Relaxed crystal structures

CaTi3SiN2 (P4/nmm), relaxed in r2SCAN:
{"group": "P4/nmm", "origin": 2, "cell": {"a": 4.177, "c": 11.795}, "sites": [["Ca", "2c", 0.25, 0.25, 0.3942], ["Ti", "2c", 0.25, 0.25, 0.0092], ["Ti", "4f", 0.75, 0.25, 0.1791], ["Si", "2c", 0.25, 0.25, 0.6719], ["N", "2a", 0.75, 0.25, 0], ["N", "2c", 0.25, 0.25, 0.1819]]}

SrTi3SiN2 (P4/nmm), relaxed in r2SCAN:
{"group": "P4/nmm", "origin": 2, "cell": {"a": 4.201, "c": 12.487}, "sites": [["Sr", "2c", 0.25, 0.25, 0.3867], ["Ti", "2c", 0.25, 0.25, 0.0085], ["Ti", "4f", 0.75, 0.25, 0.169], ["Si", "2c", 0.25, 0.25, 0.693], ["N", "2a", 0.75, 0.25, 0], ["N", "2c", 0.25, 0.25, 0.1707]]}

CaTi4SiN3 (Cmcm), relaxed in r2SCAN:
{"group": "Cmcm", "cell": {"a": 4.206, "b": 27.792, "c": 4.186}, "sites": [["Ca", "4c", 0, 0.2048, 0.25], ["Ti", "4c", 0, 0.8862, 0.25], ["Ti", "4c", 0, 0.6138, 0.25], ["Ti", "4c", 0, 0.0389, 0.25], ["Ti", "4c", 0, 0.4653, 0.25], ["Si", "4c", 0, 0.3236, 0.25], ["N", "4c", 0, 0.1145, 0.25], ["N", "4c", 0, 0.9609, 0.25], ["N", "4c", 0, 0.5391, 0.25]]}

SrScTi3SiN3 (Cmcm), relaxed in r2SCAN:
{"group": "Cmcm", "cell": {"a": 4.292, "b": 29.152, "c": 4.282}, "sites": [["Sr", "4c", 0, 0.2024, 0.25], ["Ti", "4c", 0, 0.8891, 0.25], ["Ti", "4c", 0, 0.61, 0.25], ["Sc", "4c", 0, 0.0378, 0.25], ["Ti", "4c", 0, 0.4659, 0.25], ["Si", "4c", 0, 0.3325, 0.25], ["N", "4c", 0, 0.112, 0.25], ["N", "4c", 0, 0.9607, 0.25], ["N", "4c", 0, 0.5378, 0.25]]}

CaTi3VSiN3 (Cmcm), relaxed in r2SCAN:
{"group": "Cmcm", "cell": {"a": 4.177, "b": 27.481, "c": 4.181}, "sites": [["Ca", "4c", 0, 0.205, 0.25], ["V", "4c", 0, 0.8858, 0.25], ["Ti", "4c", 0, 0.6151, 0.25], ["Ti", "4c", 0, 0.0411, 0.25], ["Ti", "4c", 0, 0.4647, 0.25], ["Si", "4c", 0, 0.3242, 0.25], ["N", "4c", 0, 0.1158, 0.25], ["N", "4c", 0, 0.9612, 0.25], ["N", "4c", 0, 0.5396, 0.25]]}

NaTi4SiN3 (Cmcm), relaxed in r2SCAN:
{"group": "Cmcm", "cell": {"a": 4.217, "b": 27.011, "c": 4.217}, "sites": [["Na", "4c", 0, 0.2116, 0.25], ["Ti", "4c", 0, 0.8818, 0.25], ["Ti", "4c", 0, 0.6177, 0.25], ["Ti", "4c", 0, 0.0395, 0.25], ["Ti", "4c", 0, 0.4644, 0.25], ["Si", "4c", 0, 0.3279, 0.25], ["N", "4c", 0, 0.1157, 0.25], ["N", "4c", 0, 0.9596, 0.25], ["N", "4c", 0, 0.5402, 0.25]]}

CaTi4SiN3 (P4/nmm), relaxed in r2SCAN:
{"group": "P4/nmm", "origin": 2, "cell": {"a": 4.198, "c": 27.708}, "sites": [["Ca", "2c", 0.25, 0.25, 0.167], ["Ca", "2c", 0.25, 0.25, 0.7434], ["Ti", "2c", 0.25, 0.25, 0.0039], ["Ti", "4f", 0.75, 0.25, 0.0759], ["Ti", "4f", 0.75, 0.25, 0.3477], ["Ti", "2c", 0.25, 0.25, 0.4268], ["Ti", "2c", 0.25, 0.25, 0.5774], ["Ti", "2b", 0.75, 0.25, 0.5], ["Si", "2c", 0.25, 0.25, 0.2859], ["Si", "2c", 0.25, 0.25, 0.8607], ["N", "2a", 0.75, 0.25, 0], ["N", "2c", 0.25, 0.25, 0.0773], ["N", "4f", 0.75, 0.25, 0.4227], ["N", "2c", 0.25, 0.25, 0.5002], ["N", "2c", 0.25, 0.25, 0.6528]]}

CaTi4SiN3 (Pmma), relaxed in r2SCAN:
{"group": "Pmma", "cell": {"a": 3.994, "b": 4.186, "c": 15.696}, "sites": [["Ca", "2e", 0.25, 0, 0.3995], ["Si", "2f", 0.25, 0.5, 0.5448], ["Ti", "2e", 0.25, 0, 0.7997], ["Ti", "2f", 0.25, 0.5, 0.2212], ["Ti", "2e", 0.25, 0, 0.0587], ["Ti", "2f", 0.25, 0.5, 0.9257], ["N", "2e", 0.25, 0, 0.2384], ["N", "2f", 0.25, 0.5, 0.7957], ["N", "2e", 0.25, 0, 0.9266]]}
